Relaxed structures: amorphous Si61Y39 oxynitride with 50% N

A learned potential made each cell by melting and quenching, and DFT then relaxed it at 0 K.

A cell of the glass, with its volume free (N30O29Si25Y16), relaxed in r2SCAN+rVV10:
100
Lattice="10.9234 0 0 0 10.9234 0 0 0 10.9234" pbc="T T T"
N 4.037 8.607 0.348
Y 1.543 8.73 0.38
N 1.85 2.496 0.631
Si 5.993 4.903 0.599
O 8.773 10.728 0.578
N 9.299 6.533 0.737
N 5.848 6.597 0.732
N 9.909 3.588 0.986
Y 7.776 8.48 0.986
O 4.652 0.281 1.187
O 4.687 4.07 1.317
O 7.38 4.444 1.257
Si 8.946 4.933 1.422
Y 1.033 4.353 1.768
Y 8.868 1.545 2.007
Si 10.072 6.965 2.246
Y 2.585 0.913 2.257
N 0.809 7.325 2.251
O 1.343 9.973 2.362
Y 4.608 7.731 2.518
Si 5.569 0.159 2.581
N 6.645 1.448 2.572
O 9.283 8.405 2.641
N 6.269 9.505 2.707
Si 4.238 4.117 2.916
N 9.426 5.534 3.031
N 2.934 3.101 3.196
O 3.841 5.671 3.183
Si 1.284 8.619 3.328
O 9.459 0.056 3.402
O 4.246 0.279 3.604
N 8.388 3.205 3.728
O 5.702 3.909 3.698
Si 6.828 2.598 3.77
N 2.861 8.413 3.896
Si 9.478 9.493 3.942
N 0.539 4.226 4.009
Si 9.716 4.203 4.177
Si 6.546 8.973 4.346
Si 1.887 3.314 4.537
N 5.734 7.482 4.48
N 0.069 8.947 4.582
N 8.16 9.011 4.941
Y 3.271 6.609 5.125
N 1.236 1.841 5.205
O 6.253 2.007 5.187
Y 6.628 5.489 5.159
Y 3.489 9.972 5.371
O 5.85 10.136 5.383
O 8.496 6.355 5.612
N 2.74 4.174 5.831
N 9.811 3.743 5.922
Si 5.921 0.723 6.099
Si 10.751 2.219 6.163
Si 8.392 7.849 6.194
Si 0.249 8.5 6.226
O 9.694 1.013 6.426
N 1.385 7.168 6.375
O 4.342 0.766 6.544
N 4.865 5.787 6.747
Y 0.627 5.091 6.767
N 3.872 8.306 6.983
O 1.464 9.536 6.988
Y 2.636 1.985 7.085
O 7.321 4.416 7.064
O 6.821 7.884 7.075
N 9.748 8.246 7.115
Si 3.704 4.633 7.189
N 6.969 0.827 7.391
Si 8.906 4.117 7.402
Si 5.221 7.324 7.404
O 0.549 2.706 7.589
Si 2.25 8.131 7.572
Si 8.664 1.071 7.728
O 4.364 3.276 7.863
N 2.499 4.966 8.35
N 9.872 5.166 8.348
N 8.758 2.676 8.398
Y 6.48 2.938 8.396
Y 6.886 9.723 8.604
N 8.903 10.769 8.813
O 5.305 7.426 9.042
N 1.735 7.641 9.137
O 2.497 1.833 9.187
Y 9.751 7.296 9.318
Si 2.134 6.066 9.559
O 5.179 10.547 9.644
Y 10.576 3.413 9.726
O 7.902 8.3 9.837
O 5.754 4.169 10.073
O 0.034 0.944 10.237
Y 3.479 3.605 10.172
Si 9.775 10.621 10.202
O 10.567 9.198 10.385
Si 1.68 1.206 10.452
O 3.524 6.064 10.507
Si 4.722 7.235 10.55
O 1.144 5.228 10.553
Si 4.135 10.265 10.826
N 2.485 10.725 10.855

A cell of the glass, with its volume free (N30O31Si26Y16), relaxed in r2SCAN+rVV10:
103
Lattice="10.9524 0 0 0 10.9524 0 0 0 10.9524" pbc="T T T"
Si 7.091 8.347 0.066
N 3.54 1.018 0.234
O 5.257 2.852 0.572
N 8.37 3.173 0.648
O 10.241 5.259 0.628
Si 1.792 8.81 0.631
Si 7.82 0.212 0.97
Si 6.162 5.57 0.988
N 4.605 6.168 0.987
O 9.467 0.596 1.137
N 7.314 6.963 1.174
Si 6.816 2.862 1.256
N 7.451 9.514 1.327
Y 4.872 10.234 1.307
O 1.144 0.956 1.424
O 0.417 8.37 1.393
Si 9.533 4.005 1.511
O 2.912 9.299 1.743
N 6.743 1.197 1.862
O 10.65 2.905 1.957
Si 10.636 1.259 2.124
N 6.541 4.327 2.214
Y 3.466 2.793 2.258
Y 3.551 7.189 2.475
Si 7.163 8.138 2.468
O 2.628 4.681 2.611
Y 10.381 7.197 2.782
O 9.121 4.958 2.86
N 5.546 8.294 2.978
Si 7.683 4.319 3.514
O 8.378 7.915 3.518
N 4.491 10.768 3.615
N 10.388 0.714 3.659
O 8.093 2.781 3.845
O 1.586 6.723 3.817
O 2.558 1.715 3.921
O 4.882 3.073 4.048
Si 2.361 5.246 4.111
Y 6.359 1.227 4.163
Si 5.254 9.352 4.276
O 1.791 10.147 4.35
Si 3.081 0.268 4.444
N 4.122 5.771 4.477
O 10.614 8.925 4.52
Si 0.187 10.517 4.566
O 6.699 9.872 4.818
Si 5.248 4.471 4.89
N 6.925 4.984 4.877
N 1.546 4.218 5.087
Y 9.413 1.937 5.479
N 4.186 8.648 5.478
Y 8.571 8.867 5.619
Y 1.572 8.101 5.667
Si 4.408 6.902 5.849
O 7.454 1.176 5.948
Y 3.015 2.722 6.049
O 10.856 0.119 6.102
N 3.388 0.446 6.121
O 4.819 3.921 6.391
Si 7.373 5.753 6.424
N 10.021 3.864 6.467
Si 0.64 4.488 6.484
N 8.721 6.795 6.525
O 0.467 6.242 6.615
O 2.991 6.612 6.583
N 5.894 6.65 6.627
Si 3.728 9.885 6.858
Si 10.138 6.912 7.517
N 1.671 3.741 7.647
N 10.285 8.618 7.577
N 2.369 9.138 7.556
O 7.814 9.664 7.613
Si 9.02 3.715 7.841
N 7.59 4.674 7.764
O 5.079 10.077 7.757
Y 6.856 0.706 7.983
O 8.705 2.072 7.977
Y 0.754 10.535 8.144
Y 5.966 8.185 8.355
Y 5.323 4.632 8.55
Y 2.175 6.942 8.636
Si 9.038 9.202 8.658
O 5.449 1.975 9.017
N 4.342 6.609 9.015
N 10.672 6.416 9.087
Si 1.825 3.202 9.22
N 9.81 3.906 9.346
O 9.791 10.52 9.254
N 1.168 1.647 9.637
O 3.453 3.249 9.593
N 8.081 8.146 9.654
Y 9.536 1.732 10.02
Si 10.873 5.023 9.986
Y 8.305 5.747 9.968
O 7.567 0.497 10.328
Si 4.463 2.126 10.268
O 1.404 4.443 10.253
N 6.43 4.995 10.391
O 1.518 10.104 10.532
Si 4.257 7.179 10.601
N 5.421 8.556 10.642
N 2.579 7.561 10.812
Si 1.871 0.729 10.911

A cell of the glass, with its volume free (N30O29Si25Y16), relaxed in r2SCAN+rVV10:
100
Lattice="10.7849 0 0 0 10.7849 0 0 0 10.7849" pbc="T T T"
Si 4.137 7.57 0.149
Y 8.802 7.659 0.058
Si 1.329 7.923 0.166
O 6.849 4.519 0.497
N 1.642 4.735 0.541
Si 5.605 3.402 0.601
Y 7.818 0.253 0.698
O 10.066 10.654 0.739
N 2.615 2.164 1.006
N 0.018 7.176 0.964
N 2.724 7.539 1.094
Y 4.264 0.354 1.242
N 4.474 4.422 1.286
N 6.037 2.009 1.381
Si 2.897 3.877 1.363
O 5.095 7.5 1.537
Si 0.492 5.638 1.607
O 10.028 4.494 1.745
O 8.301 9.149 1.88
O 7.89 6.653 1.982
Si 3.646 7.715 2.538
O 6.183 10.692 2.531
Si 2.006 2.057 2.63
Y 5.977 5.635 2.614
O 8.34 1.456 2.69
Si 6.663 1.483 2.847
O 0.416 1.793 2.843
Si 8.079 7.927 2.97
N 2.548 3.655 3.09
N 3.726 9.298 3.084
Y 10.014 10.592 3.179
N 0.933 5.9 3.259
N 3.074 1.019 3.376
O 7.573 4.125 3.506
N 3.67 6.364 3.589
Y 9.707 3.274 3.681
Si 2.379 5.215 3.731
N 9.373 8.249 4.115
Si 2.773 10.293 4.097
N 6.845 7.905 4.212
N 6.06 1.937 4.333
N 1.159 9.871 4.438
Y 5.652 9.896 4.476
Si 6.637 3.494 4.677
Y 0.59 7.674 4.68
O 5.326 4.451 4.812
O 9.861 1.257 5.157
Y 3.945 2.299 5.183
Si 8.098 8.593 5.255
N 7.774 10.281 5.277
O 2.401 4.857 5.398
O 10.514 4.211 5.577
O 4.269 8.353 5.681
N 3.588 10.776 5.686
Y 4.383 6.255 5.843
O 7.569 3.482 6.01
Si 8.818 0.467 6.158
O 1.76 2.465 6.159
Si 1.22 4.004 6.23
Y 1.159 0.331 6.445
Si 3.97 9.491 6.798
O 9.925 10.146 6.808
N 8.232 8.072 6.937
N 0.205 7.704 7.002
N 5.381 2.272 7.309
O 6.069 6.543 7.288
O 2.817 6.696 7.285
Si 7.04 2.672 7.396
N 8.337 1.459 7.512
Y 9.577 5.041 7.625
O 1.01 4.677 7.682
Si 6.676 8.016 7.723
Si 9.732 8.699 7.651
N 5.495 9.369 7.679
N 2.528 9.354 7.81
Si 1.702 7.749 7.868
O 7.518 3.873 8.421
O 3.129 3.297 8.591
Si 4.375 2.196 8.694
Si 9.439 1.757 8.826
O 10.112 3.291 8.932
N 0.077 0.81 8.954
Y 2.57 5.371 9.243
N 3.415 0.832 9.262
Y 6.421 5.59 9.303
N 9.719 9.075 9.303
N 1.508 7.251 9.434
Si 5.708 9.407 9.424
Si 2.865 10.004 9.431
N 6.781 8.04 9.457
O 8.742 5.832 9.553
Y 1.563 2.31 9.816
O 5.282 2.993 9.841
O 4.445 6.364 9.905
Si 10.706 10.263 10.059
O 8.577 1.84 10.216
N 4.182 9.123 10.202
O 6.169 10.729 10.19
N 1.514 9.702 10.492
Y 8.891 3.962 10.775

A cell of the glass, with its volume free (N31O31Si26Y17), relaxed in r2SCAN+rVV10:
105
Lattice="11.0197 0 0 0 11.0197 0 0 0 11.0197" pbc="T T T"
N 6.409 0.101 0.05
N 10.146 7.081 0.071
N 10.455 9.729 0.121
Si 5.183 1.308 0.187
Si 2.144 3.772 0.205
O 7.792 4.681 0.232
N 0.796 4.733 0.697
O 10.079 1.184 0.758
N 5.9 6.965 0.913
N 8.023 8.647 0.932
N 1.823 0.004 0.997
Si 4.328 7.59 1.013
Si 9.746 8.42 1.002
Si 0.134 10.948 1.117
O 4.344 9.147 1.431
O 3.096 3.41 1.543
Y 5.037 4.655 1.459
Si 8.086 4.698 1.828
N 4.625 1.225 1.852
O 3.473 6.519 1.902
N 9.486 3.847 2.01
Si 7.09 7.623 1.96
O 6.82 3.814 2.333
Si 0.083 4.272 2.263
Y 6.386 10.668 2.268
N 7.95 6.25 2.581
O 10.268 8.198 2.569
N 0.684 2.815 2.743
N 10.84 10.761 2.75
Si 3.74 2.342 2.847
Y 3.06 10.475 2.833
Y 9.702 1.638 2.983
O 7.596 1.132 3.299
O 6.591 8.532 3.329
O 1.687 8.782 3.324
O 0.282 5.495 3.351
Si 0.11 9.299 3.428
Y 2.08 6.665 3.612
N 4.604 3.447 3.796
N 2.729 1.48 3.979
O 4.968 10.313 4.071
Si 1.215 2.211 4.176
Y 6.688 2.836 4.207
Si 7.497 6.023 4.22
O 5.855 6.111 4.184
O 8.04 4.555 4.694
Si 5.871 9.182 4.806
O 10.955 1.425 4.89
O 10.836 9.354 5.033
O 1.394 3.502 5.24
O 8.276 7.058 5.18
Y 10.141 5.681 5.328
N 3.339 5.804 5.335
Si 4.897 6.42 5.474
N 4.81 8.104 5.722
N 7.082 9.788 5.8
Y 3.548 3.588 5.889
N 1.003 7.106 5.887
Si 0.742 8.788 6.326
O 5.682 5.544 6.626
N 2.321 9.483 6.637
Si 2.221 6.165 6.675
Y 10.253 0.692 6.79
O 8.061 1.226 6.801
N 10.222 3.904 6.832
Si 0.851 3.553 6.875
Y 8.442 8.317 7.049
Si 6.974 10.985 6.964
Si 3.686 8.53 7.062
O 5.6 0.838 7.201
N 1.358 1.974 7.375
N 1.934 4.707 7.412
O 9.602 6.451 7.394
N 10.606 9.345 7.545
Y 3.368 0.391 7.653
N 3.162 7.058 7.873
O 4.365 3.06 8.01
Si 9.464 4.917 7.987
Si 6.474 5.801 8.061
O 4.468 9.495 8.135
N 7.766 4.679 8.201
Y 6.784 2.599 8.401
O 7.497 10.232 8.403
N 6.888 7.384 8.547
O 10.352 1.412 9.005
Si 0.952 1.575 8.973
O 5.373 5.2 9.139
N 1.701 0.038 9.228
Y 0.716 9.004 9.42
Si 4.439 3.869 9.452
N 10.194 4.929 9.52
Si 2.982 6.416 9.494
O 1.384 6.737 9.836
Y 5.799 9.118 9.795
O 8.03 2.036 9.908
O 3.986 0.585 10.229
N 3.173 4.794 10.205
Y 8.153 6.467 10.238
Y 8.556 0.023 10.317
N 1.743 2.333 10.355
O 3.788 7.56 10.419
Si 0.125 5.866 10.548
Si 2.401 0.689 10.649
N 5.259 2.917 10.581
Y 9.606 3.131 10.739

A cell of the glass, with its volume free (N30O31Si26Y16), relaxed in r2SCAN+rVV10:
103
Lattice="10.8846 0 0 0 10.8846 0 0 0 10.8846" pbc="T T T"
Y 3.763 9.597 0.066
O 5.049 0.57 0.27
N 2.054 5.22 0.3
O 5.345 8.246 0.377
Y 4.166 6.358 0.553
Y 7.173 1.272 0.772
Si 1.018 3.927 0.769
N 5.282 4.237 0.808
N 9.471 1.639 0.948
N 10.18 4.413 0.983
O 7.656 10.041 1.022
O 0.395 9.899 1.123
Y 9.172 6.527 1.227
Si 0.931 8.34 1.241
N 2.625 8.242 1.589
O 3.009 0.317 1.834
Y 3.855 2.437 1.764
Si 9.358 3.119 1.784
N 1.61 2.891 2.025
N 7.639 3.346 2.037
Si 6.37 4.627 2.047
N 7.056 6.158 2.077
O 0.368 7.216 2.337
O 9.091 8.286 2.526
Si 8.02 9.506 2.532
Y 10.756 0.59 2.666
O 6.058 1.312 2.838
Si 3.396 8.008 3.091
N 4.599 6.85 3.198
Si 6.317 7.088 3.331
Si 6.691 2.722 3.377
N 10.147 2.894 3.359
N 6.751 8.754 3.41
Si 2.885 10.753 3.36
Si 0.948 3.524 3.456
N 5.527 3.941 3.48
N 8.706 10.79 3.523
N 1.463 5.088 3.658
O 3.911 9.488 3.691
Si 0.838 6.61 3.816
O 1.414 10.347 3.853
O 3.616 1.089 4.24
O 2.26 7.523 4.238
Y 5.978 10.562 4.474
O 7.704 2.574 4.633
O 1.396 2.683 4.8
Y 3.635 5.344 4.847
O 7.023 6.504 4.767
Si 9.364 2.774 4.893
Y 8.677 8.027 4.932
N 10.691 7.055 5.043
Si 8.98 10.819 5.257
O 9.438 4.232 5.549
O 10.063 9.679 5.625
N 9.72 1.385 5.848
Y 1.103 8.93 5.838
Si 3.566 1.048 5.923
O 7.629 10.137 5.85
Y 7.255 4.524 6.063
O 2.189 0.254 6.291
Si 1.729 3.291 6.3
N 4.901 0.154 6.359
O 5.126 4.875 6.386
N 2.142 4.888 6.531
O 3.23 2.516 6.575
Y 10.857 5.613 6.828
O 7.023 2.714 7.171
O 4.008 6.965 7.24
N 0.456 3.043 7.438
Si 10.426 1.569 7.5
Si 5.01 5.77 7.726
N 2.283 9.107 7.779
O 8.839 5.128 7.912
O 6.599 6.343 7.908
O 10.401 7.653 7.854
Si 5.14 10.524 7.964
Si 2.151 10.776 7.953
N 0.596 0.447 8.301
Si 7.299 1.71 8.386
Si 3.5 8.106 8.351
N 6.634 0.142 8.653
N 9.069 1.734 8.677
N 4.939 8.989 8.684
N 3.681 0.479 8.769
Si 7.826 5.907 8.915
Y 2.445 3.915 8.965
O 0.702 5.476 9.008
N 4.656 4.964 9.157
Si 9.935 7.988 9.359
Y 9.883 3.742 9.475
O 9.302 9.469 9.588
N 6.127 2.413 9.664
N 2.907 7.323 9.746
Si 4.615 1.475 9.84
O 7.341 4.703 9.934
N 8.52 7.079 9.878
Y 6.945 9 9.913
Si 5.778 4.063 10.067
Si 1.48 6.45 10.109
Y 10.372 0.307 10.22
O 0.859 2.962 10.294
O 3.561 2.566 10.43
N 0.258 7.594 10.659

A cell of the glass, with its volume free (N30O29Si25Y16), relaxed in r2SCAN+rVV10:
100
Lattice="10.9053 0 0 0 10.9053 0 0 0 10.9053" pbc="T T T"
Y 2.161 9.093 0.229
N 4.392 3.51 0.28
Y 7.872 5.211 0.283
N 3.339 7.02 0.448
Si 4.837 7.967 0.357
Y 9.884 10.397 0.464
Si 0.335 5.024 0.63
O 7.603 9.225 0.94
O 9.806 4.45 1.231
O 4.889 0.376 1.497
O 10.612 1.381 1.653
Si 4.869 3.979 1.836
N 0.999 9.985 1.813
N 1.117 5.798 1.97
Si 2.772 6.385 1.966
N 5.074 8.516 1.951
N 2.417 1.591 2.071
N 6.444 4.72 2.055
Si 1.032 0.665 2.331
N 3.829 5.232 2.544
Si 7.827 9.057 2.594
Si 4.004 1.274 2.683
O 9.322 9.666 2.65
Si 5.196 10.018 2.667
Y 9.382 2.839 2.799
N 4.602 2.772 3.07
N 7.523 7.528 3.126
O 6.809 10.311 3.059
O 2.747 7.519 3.242
Y 2.454 3.658 3.462
Si 0.324 5.671 3.567
Y 5.311 6.807 3.618
O 7.367 2.782 3.686
Si 6.89 4.323 3.662
O 0.017 4.015 3.778
N 10.19 6.945 3.816
Y 0.22 8.999 3.755
N 4.284 10.895 3.836
O 0.72 0.599 4.005
O 8.302 5.112 4.005
Si 8.564 6.751 4.204
O 9.076 1.196 4.468
N 1.562 5.669 4.742
O 5.842 4.865 4.784
Y 6.774 1.082 4.912
Si 2.445 7.063 4.887
O 5.611 8.658 4.86
Si 10.41 0.678 5.154
O 1.791 8.513 5.375
N 2.564 3.018 5.652
N 3.872 6.819 5.711
Y 3.792 9.723 5.716
N 8.063 7.38 5.793
O 10.358 10.088 5.799
Si 6.752 8.512 6.02
O 7.265 10.076 6.132
Si 1.847 1.669 6.196
N 0.13 1.801 6.29
Y 0.541 4.299 6.348
Y 4.526 4.077 6.403
N 5.605 2.142 6.474
O 2.297 0.198 6.556
O 9.693 5.401 6.661
Si 8.915 6.69 7.17
Si 4.249 7.272 7.288
N 5.863 8.014 7.412
Y 8.77 10.185 7.71
Y 0.974 9.381 7.788
Si 5.087 1.596 7.945
N 3.206 8.549 7.88
O 4.707 10.847 7.933
N 8.661 1.632 7.965
Si 10.343 1.791 7.965
N 9.925 7.822 7.99
O 1.922 5.094 8.195
N 4.812 5.881 8.218
O 7.732 6.235 8.312
O 10.775 0.281 8.537
O 3.821 2.464 8.537
N 0.156 3.184 8.457
Si 6.231 6.795 8.587
Si 3.834 9.799 8.882
O 6.26 1.59 9.159
Si 0.793 4.483 9.232
Si 7.881 2.131 9.372
N 7.677 9.533 9.41
O 2.525 10.646 9.482
Si 10.307 7.426 9.633
O 7.805 3.66 9.833
Y 3.543 5.138 9.938
N 10.847 5.817 10.01
N 0.275 8.781 10.121
N 4.593 9.331 10.294
N 6.255 7.144 10.394
Si 7.61 8.284 10.456
Y 2.795 2.101 10.577
Y 6.347 -0.001 10.673
O 8.265 1.182 10.719
N 1.5 3.997 10.749
O 8.91 7.308 10.656
